Relaxed point defects in GaSe (P-6m2)

Each is one defect in a periodic cell, named by the atoms that it adds and removes. Nearby atoms may have rearranged, and its site needn't be the most stable one. Unless it was free, the lattice is the bulk crystal's, which may come from another functional.

Ga in place of one Se atom (Ga29Se27, charge +3), relaxed in r2SCAN+rVV10:
56
Lattice="7.5108 6.5045 0 -1.8777 9.7568 0 0 0 16.0618" pbc="T T T"
Ga 5.635 16.186 1.095
Ga 1.851 3.227 1.317
Ga 0.075 6.45 1.325
Ga 3.766 6.384 1.339
Ga 1.942 9.645 1.321
Ga 5.658 9.723 1.331
Ga 3.718 12.92 1.331
Se -0.063 10.721 2.418
Se 5.642 14.101 2.439
Se 3.734 4.238 2.515
Se -0.004 4.296 2.506
Se 1.924 7.517 2.518
Se 5.719 7.474 2.467
Se 3.766 10.768 2.514
Ga -1.799 9.671 4.326
Se 1.827 3.269 5.546
Se -0.033 6.593 5.543
Se 1.862 9.863 5.549
Se 3.781 6.54 5.565
Se 5.647 9.799 5.557
Se 3.761 13.1 5.563
Ga 1.85 5.48 6.721
Ga 3.761 8.729 6.738
Ga 0.094 8.709 6.768
Ga 1.853 12.006 6.758
Ga 5.628 12.015 6.757
Ga -0.02 2.511 6.898
Ga 5.471 5.383 6.865
Ga 1.861 5.495 9.162
Ga -0.053 8.785 9.239
Ga 3.749 8.756 9.168
Ga 1.867 12.023 9.188
Ga 5.622 11.995 9.188
Ga -0.017 2.235 9.331
Ga 5.665 5.52 9.31
Se -0.014 6.594 10.306
Se 3.721 6.59 10.319
Se 1.858 9.841 10.308
Se -0.004 0.086 10.448
Se 1.873 3.356 10.361
Se 5.587 9.848 10.37
Se 3.746 13.08 10.351
Se 5.602 7.532 13.727
Se 0.038 10.783 13.737
Se 5.639 13.977 13.724
Se -0.003 4.266 13.819
Se 3.763 4.262 13.82
Se 1.891 7.504 13.809
Se 3.768 10.77 13.825
Ga 5.64 16.181 14.753
Ga 1.884 3.164 14.937
Ga 0.003 6.448 14.943
Ga 1.885 9.681 14.938
Ga 5.648 9.656 14.95
Ga 3.787 12.948 14.949
Ga 3.791 6.432 14.952

Ga in place of one Se atom (Ga29Se27, charge -3), loosely relaxed in r2SCAN+rVV10:
56
Lattice="7.5108 6.5045 0 -1.8777 9.7568 0 0 0 16.0618" pbc="T T T"
Ga -0.055 6.514 1.222
Ga 3.736 6.504 1.181
Ga 5.606 9.766 1.226
Ga 3.73 12.968 1.224
Ga -1.68 9.919 1.44
Ga 1.594 9.872 1.423
Ga 1.878 2.943 1.498
Se -0.054 4.377 2.341
Se 3.785 4.381 2.344
Se 1.848 7.51 2.334
Se 5.561 14.066 2.344
Se 5.535 7.617 2.353
Se 3.733 10.809 2.358
Ga -0.032 10.785 3.024
Se 0.025 0.048 5.502
Se 1.888 9.802 5.545
Se 1.898 3.307 5.577
Se 0.01 6.529 5.631
Se 3.743 6.53 5.62
Se 5.656 9.788 5.619
Se 3.772 13.056 5.621
Ga 0.039 2.179 6.722
Ga 0.01 8.731 6.709
Ga 1.899 11.961 6.738
Ga 1.908 5.439 6.805
Ga 5.659 5.509 6.778
Ga 3.763 8.709 6.77
Ga 5.642 11.959 6.768
Ga 0.032 2.165 9.165
Ga 1.918 5.442 9.238
Ga 5.606 5.411 9.213
Ga 3.797 8.643 9.207
Ga 0.012 8.691 9.155
Ga 1.896 11.939 9.179
Ga 5.645 11.934 9.198
Se -1.869 9.761 10.343
Se 1.886 9.761 10.334
Se 1.888 3.244 10.367
Se -0.004 6.535 10.357
Se 5.669 9.767 10.354
Se 3.761 12.991 10.389
Se 3.768 6.517 10.459
Se -0.013 4.314 13.736
Se 3.693 4.31 13.719
Se 1.823 7.597 13.69
Se 5.601 7.591 13.674
Se 3.703 10.83 13.677
Se 5.588 14.11 13.702
Se -0.039 10.842 13.76
Ga 3.725 6.509 14.824
Ga -0.04 6.503 14.856
Ga 5.588 9.756 14.852
Ga 3.729 12.997 14.851
Ga 7.477 6.519 15.019
Ga 1.848 9.757 15.006
Ga 1.858 3.222 15.07

Ga in place of one Se atom (Ga29Se27, charge +2, atomic moments summing to 0.6 μB), relaxed in r2SCAN+rVV10:
56
Lattice="7.5108 6.5045 0 -1.8777 9.7568 0 0 0 16.0618" pbc="T T T"
Ga 5.632 16.191 1.072
Ga 1.859 3.232 1.265
Ga 0.069 6.443 1.263
Ga 3.747 6.389 1.274
Ga 1.942 9.646 1.27
Ga 5.652 9.738 1.272
Ga 3.706 12.915 1.268
Se 5.632 14.067 2.349
Se 5.679 7.496 2.378
Se -0.039 10.737 2.351
Se 3.735 4.247 2.469
Se -0.003 4.297 2.458
Se 1.91 7.514 2.471
Se 3.761 10.773 2.468
Ga -1.816 9.665 4.315
Se 1.793 3.257 5.626
Se -0.036 6.656 5.629
Se 5.679 9.743 5.642
Se 1.81 9.877 5.639
Se 3.81 13.145 5.632
Se 3.829 6.513 5.658
Ga 1.838 5.491 6.768
Ga 3.725 8.726 6.768
Ga -0.143 8.867 6.846
Ga 5.661 11.983 6.783
Ga 1.879 12.051 6.78
Ga 0.001 2.227 6.939
Ga 5.673 5.485 6.936
Ga 1.858 5.484 9.205
Ga 3.739 8.749 9.199
Ga 1.888 12.028 9.211
Ga 5.642 11.978 9.215
Ga -0.046 8.778 9.32
Ga -0.009 2.193 9.389
Ga 5.682 5.515 9.389
Se 1.885 3.34 10.397
Se -0.01 6.573 10.373
Se 3.717 6.585 10.363
Se 5.589 9.83 10.399
Se 1.874 9.856 10.363
Se 3.767 13.057 10.399
Se 0.004 0.071 10.569
Se 0.001 4.269 13.74
Se 3.756 4.273 13.741
Se 1.883 7.516 13.738
Se 5.599 7.548 13.697
Se 0.039 10.79 13.705
Se 3.759 10.773 13.748
Se 5.631 13.987 13.7
Ga 5.638 16.195 14.731
Ga 1.886 3.184 14.888
Ga 0.011 6.44 14.886
Ga 3.773 6.436 14.893
Ga 1.894 9.681 14.892
Ga 5.647 9.69 14.895
Ga 3.76 12.943 14.892

Ga in place of one Se atom (Ga29Se27, charge -2, atomic moments summing to 0.5 μB), relaxed in r2SCAN+rVV10:
56
Lattice="7.5108 6.5045 0 -1.8777 9.7568 0 0 0 16.0618" pbc="T T T"
Ga -0.066 6.53 1.246
Ga 3.729 6.497 1.212
Ga 5.633 9.752 1.268
Ga 3.712 12.932 1.257
Ga -0.004 0.034 1.442
Ga 1.772 9.748 1.442
Ga 1.88 3.171 1.476
Se -0.066 4.408 2.402
Se 3.814 4.392 2.408
Se 1.845 7.463 2.406
Se 5.497 7.618 2.424
Se 3.774 10.792 2.429
Se 5.535 14.024 2.406
Ga -0.049 10.809 2.563
Se 0.019 0.047 5.532
Se 1.898 3.299 5.572
Se 0.016 6.543 5.601
Se 3.763 6.541 5.59
Se 1.899 9.796 5.556
Se 5.649 9.798 5.596
Se 3.77 13.046 5.598
Ga 0.03 2.196 6.722
Ga 5.655 5.477 6.747
Ga 0.021 8.728 6.717
Ga 3.778 8.708 6.75
Ga 1.897 11.959 6.735
Ga 1.908 5.454 6.756
Ga 5.655 11.967 6.75
Ga 0.032 2.181 9.161
Ga 1.905 5.44 9.188
Ga 5.65 5.44 9.184
Ga 0.022 8.702 9.158
Ga 3.78 8.697 9.185
Ga 1.895 11.951 9.172
Ga 5.65 11.952 9.181
Se 0.024 0.023 10.344
Se 0.01 6.537 10.339
Se 1.882 9.785 10.341
Se 5.664 9.782 10.336
Se 1.889 3.266 10.351
Se 3.769 6.532 10.363
Se 3.764 13.026 10.354
Se 3.706 4.304 13.728
Se 1.823 7.579 13.712
Se 5.597 7.584 13.7
Se 3.708 10.805 13.726
Se 5.574 14.093 13.726
Se -0.022 4.312 13.751
Se -0.046 10.828 13.87
Ga 3.725 6.496 14.849
Ga -0.047 6.499 14.878
Ga 5.603 9.737 14.893
Ga 3.719 12.976 14.883
Ga 7.431 6.482 15.035
Ga 1.871 9.713 15.035
Ga 1.858 3.265 15.066

Se in place of one Ga atom (Ga27Se29, charge -1), loosely relaxed in r2SCAN+rVV10:
56
Lattice="7.5108 6.5045 0 -1.8777 9.7568 0 0 0 16.0618" pbc="T T T"
Se 6.978 6.134 0.549
Ga 5.665 9.758 1.116
Ga 3.707 6.497 1.184
Ga 1.934 3.082 1.319
Ga 1.745 9.755 1.312
Ga -0.125 6.493 1.394
Ga 3.88 12.972 1.403
Se 5.774 7.487 2.111
Se 0.016 4.224 2.339
Se 3.78 4.361 2.355
Se 1.853 7.535 2.396
Se 3.772 10.656 2.35
Se 0.122 10.865 2.61
Se 5.631 13.729 2.831
Se 1.885 3.255 5.647
Se 3.78 6.505 5.642
Se 5.643 9.732 5.639
Se -1.872 9.754 5.645
Se 0.036 6.496 5.657
Se 1.896 9.745 5.65
Se 3.733 12.996 5.657
Ga 0.024 2.161 6.807
Ga 1.914 5.412 6.813
Ga 5.652 5.412 6.807
Ga 0.021 8.673 6.802
Ga 3.771 8.666 6.815
Ga 1.873 11.91 6.816
Ga 5.649 11.919 6.766
Ga 0.024 2.172 9.239
Ga 1.896 5.415 9.237
Ga 5.643 5.408 9.237
Ga 0.022 8.671 9.235
Ga 3.774 8.665 9.245
Ga 1.885 11.906 9.247
Ga 5.653 11.929 9.198
Se 1.888 3.256 10.411
Se 0.001 6.501 10.388
Se 3.757 6.493 10.403
Se 1.889 9.741 10.416
Se -1.872 9.753 10.394
Se 5.645 9.777 10.382
Se 3.768 12.995 10.389
Se 5.376 7.751 13.412
Se -0.024 10.937 13.588
Se -0.017 4.423 13.749
Se 1.739 7.625 13.738
Se 3.63 10.924 13.747
Se 5.564 14.081 13.652
Se 3.731 4.362 13.788
Ga 7.309 6.686 14.346
Ga 3.694 6.579 14.824
Ga 5.565 9.815 14.763
Ga 1.843 3.257 14.944
Ga 1.765 9.785 14.927
Ga -0.097 6.58 14.994
Ga 3.747 13.069 15.014

Se in place of one Ga atom (Ga27Se29, charge -3), loosely relaxed in r2SCAN+rVV10:
56
Lattice="7.5108 6.5045 0 -1.8777 9.7568 0 0 0 16.0618" pbc="T T T"
Se 7.004 6.339 0.385
Ga 1.911 3.071 1.341
Ga 4.008 6.62 1.29
Ga 3.952 13.172 1.324
Ga -0.182 6.59 1.354
Ga 5.608 9.568 1.37
Ga 1.728 9.815 1.362
Se 0.013 4.292 2.299
Se 3.784 4.394 2.285
Se 1.834 7.552 2.301
Se 3.731 10.878 2.286
Se 0.081 10.892 2.682
Se 5.644 13.86 2.844
Se 5.372 7.745 2.88
Se 1.864 3.261 5.61
Se 0.014 6.488 5.616
Se 3.732 6.479 5.624
Se 7.503 6.498 5.621
Se 1.884 9.738 5.588
Se 5.621 9.774 5.622
Se 3.729 12.989 5.611
Ga -0.002 2.17 6.759
Ga 1.879 5.406 6.806
Ga 5.627 5.402 6.76
Ga 0.016 8.665 6.756
Ga 3.754 8.658 6.758
Ga 1.858 11.907 6.757
Ga 5.639 11.937 6.766
Ga 0.004 2.177 9.192
Ga 1.879 5.397 9.222
Ga 5.627 5.398 9.192
Ga 0.024 8.652 9.194
Ga 3.763 8.656 9.197
Ga 1.857 11.901 9.194
Ga 5.639 11.946 9.198
Se 5.633 16.252 10.339
Se 1.866 3.233 10.395
Se 0.004 6.495 10.39
Se 3.75 6.485 10.375
Se 1.882 9.736 10.38
Se 5.627 9.774 10.352
Se 3.723 12.99 10.365
Se 5.445 7.693 13.355
Se 5.617 13.913 13.38
Se 0.049 10.89 13.517
Se 1.791 7.571 13.833
Se -0.03 4.304 13.878
Se 3.762 4.347 13.868
Se 3.709 10.822 13.872
Ga 7.4 6.462 14.245
Ga 3.854 6.594 14.924
Ga 1.871 3.147 14.97
Ga -0.151 6.557 14.96
Ga 5.607 9.589 14.968
Ga 1.753 9.775 14.971
Ga 3.878 13.08 14.953

Se in place of one Ga atom (Ga27Se29, charge -2, atomic moments summing to 0.6 μB), loosely relaxed in r2SCAN+rVV10:
56
Lattice="7.5108 6.5045 0 -1.8777 9.7568 0 0 0 16.0618" pbc="T T T"
Se 7.04 6.348 0.536
Ga 1.899 3.092 1.348
Ga -0.126 6.528 1.281
Ga 3.875 6.609 1.3
Ga 5.602 9.614 1.339
Ga 3.843 13.09 1.281
Ga 1.729 9.826 1.36
Se -0.01 4.299 2.334
Se 3.761 4.396 2.317
Se 1.793 7.567 2.329
Se 3.737 10.866 2.325
Se 5.63 13.991 2.593
Se 0.122 10.923 2.705
Se 5.375 7.728 2.78
Se 1.872 3.261 5.617
Se 0.008 6.497 5.627
Se 3.739 6.484 5.635
Se 7.504 6.501 5.625
Se 1.891 9.736 5.603
Se 5.624 9.769 5.633
Se 3.741 12.998 5.621
Ga 0.005 2.171 6.767
Ga 1.88 5.406 6.801
Ga 5.634 5.408 6.776
Ga 0.014 8.673 6.766
Ga 3.76 8.658 6.777
Ga 1.869 11.905 6.758
Ga 5.641 11.934 6.779
Ga 0.006 2.173 9.2
Ga 1.881 5.409 9.22
Ga 5.63 5.403 9.207
Ga 0.018 8.657 9.202
Ga 3.771 8.659 9.21
Ga 1.871 11.909 9.194
Ga 5.643 11.933 9.209
Se 1.874 3.242 10.38
Se 0.004 6.498 10.389
Se 3.75 6.491 10.382
Se 1.883 9.744 10.372
Se 5.635 9.766 10.371
Se 3.736 12.991 10.37
Se 5.633 16.255 10.354
Se 5.614 13.92 13.441
Se 5.497 7.645 13.466
Se 0.059 10.882 13.547
Se -0.019 4.286 13.814
Se 3.736 4.342 13.825
Se 1.815 7.581 13.799
Se 3.709 10.806 13.821
Ga 5.584 16.198 14.344
Ga -0.1 6.508 14.903
Ga 3.803 6.56 14.925
Ga 5.609 9.644 14.94
Ga 3.82 13.04 14.91
Ga 1.87 3.162 14.968
Ga 1.778 9.769 14.968

One interstitial Ga atom (Ga65Se64, charge +3), relaxed in r2SCAN+rVV10:
129
Lattice="15.0216 0 0 7.5108 13.0091 0 0 0 16.0618" pbc="T T T"
Ga 5.676 3.287 1.062
Ga 16.842 3.283 1.066
Ga 18.768 6.603 1.127
Ga 11.254 12.946 1.07
Ga 15.095 12.96 1.142
Ga 22.45 12.964 1.141
Ga 9.389 3.249 1.156
Ga 13.132 3.248 1.158
Ga 7.505 6.507 1.156
Ga 11.261 6.495 1.161
Ga 15.015 6.505 1.157
Ga 9.379 9.743 1.155
Ga 13.139 9.743 1.156
Ga 16.901 9.743 1.157
Ga 20.644 9.747 1.157
Ga 18.778 13.001 1.157
Se 1.877 1.087 2.206
Se 5.622 1.088 2.19
Se 3.751 4.346 2.189
Se 9.395 1.081 2.323
Se 13.132 1.083 2.332
Se 7.499 4.329 2.312
Se 11.261 4.328 2.326
Se 15.023 4.328 2.318
Se 5.633 7.589 2.332
Se 9.382 7.581 2.322
Se 13.139 7.582 2.323
Se 16.886 7.587 2.338
Se 7.503 10.827 2.321
Se 11.259 10.841 2.312
Se 15.02 10.825 2.32
Se 18.772 10.835 2.316
Ga 3.76 2.172 3.964
Se 11.272 0.007 5.635
Se 9.386 3.252 5.646
Se 11.271 6.51 5.646
Se 15.03 6.51 5.649
Se 5.642 9.764 5.64
Se 9.398 9.77 5.647
Se 13.147 9.771 5.64
Se 16.904 9.766 5.637
Se 0.005 0 5.659
Se 7.518 0.003 5.65
Se 13.158 3.255 5.65
Se 3.764 6.519 5.664
Se 7.512 6.504 5.653
Se 3.763 0.041 5.816
Se 1.931 3.228 5.81
Se 5.6 3.23 5.806
Ga 11.27 2.168 6.802
Ga 9.397 5.42 6.809
Ga 13.148 5.426 6.808
Ga 16.905 5.491 6.844
Ga 7.517 8.682 6.803
Ga 11.274 8.677 6.809
Ga 15.027 8.688 6.801
Ga 18.782 8.705 6.806
Ga 16.92 11.925 6.804
Ga 20.643 11.922 6.806
Ga 7.575 2.131 6.858
Ga 14.972 2.134 6.853
Ga 5.637 5.485 6.852
Ga 9.335 11.894 6.863
Ga 13.215 11.894 6.86
Ga 3.768 2.163 7.094
Ga 11.271 2.165 9.238
Ga 9.399 5.42 9.244
Ga 13.146 5.427 9.242
Ga 7.515 8.682 9.24
Ga 11.275 8.678 9.245
Ga 15.03 8.686 9.238
Ga 18.784 8.695 9.243
Ga 16.913 11.929 9.241
Ga 20.652 11.926 9.243
Ga 7.53 2.161 9.297
Ga 15.02 2.166 9.294
Ga 5.643 5.427 9.292
Ga 16.9 5.431 9.286
Ga 9.387 11.915 9.3
Ga 13.166 11.916 9.297
Ga 3.764 2.165 9.487
Se 11.272 0.004 10.4
Se 9.411 3.257 10.412
Se 13.137 3.26 10.402
Se 7.528 6.518 10.4
Se 11.272 6.51 10.394
Se 15.019 6.52 10.399
Se 18.782 6.525 10.408
Se 9.392 9.742 10.416
Se 13.156 9.742 10.419
Se 5.642 9.764 10.399
Se 16.906 9.766 10.398
Se 15.046 13.002 10.433
Se 22.525 13.004 10.425
Se 5.685 3.277 10.481
Se 16.864 3.282 10.477
Se 11.277 12.956 10.483
Se 1.856 1.075 13.6
Se 5.637 1.075 13.605
Se 9.386 1.084 13.632
Se 13.134 1.086 13.622
Se 7.525 4.345 13.6
Se 11.261 4.332 13.63
Se 14.993 4.347 13.598
Se 3.746 4.356 13.597
Se 5.636 7.589 13.611
Se 9.383 7.58 13.631
Se 13.135 7.58 13.631
Se 16.88 7.587 13.608
Se 7.504 10.833 13.631
Se 11.259 10.812 13.606
Se 15.013 10.831 13.636
Se 18.769 10.838 13.631
Ga 5.637 3.264 14.705
Ga 16.876 3.261 14.708
Ga 11.254 12.987 14.71
Ga 9.385 3.254 14.783
Ga 13.136 3.252 14.783
Ga 7.504 6.501 14.78
Ga 11.259 6.496 14.788
Ga 15.013 6.5 14.782
Ga 18.767 6.526 14.751
Ga 9.382 9.743 14.781
Ga 13.134 9.742 14.783
Ga 16.897 9.743 14.782
Ga 20.643 9.748 14.781
Ga 15.021 13.002 14.761
Ga 18.775 13.003 14.783
Ga 22.515 13.003 14.762
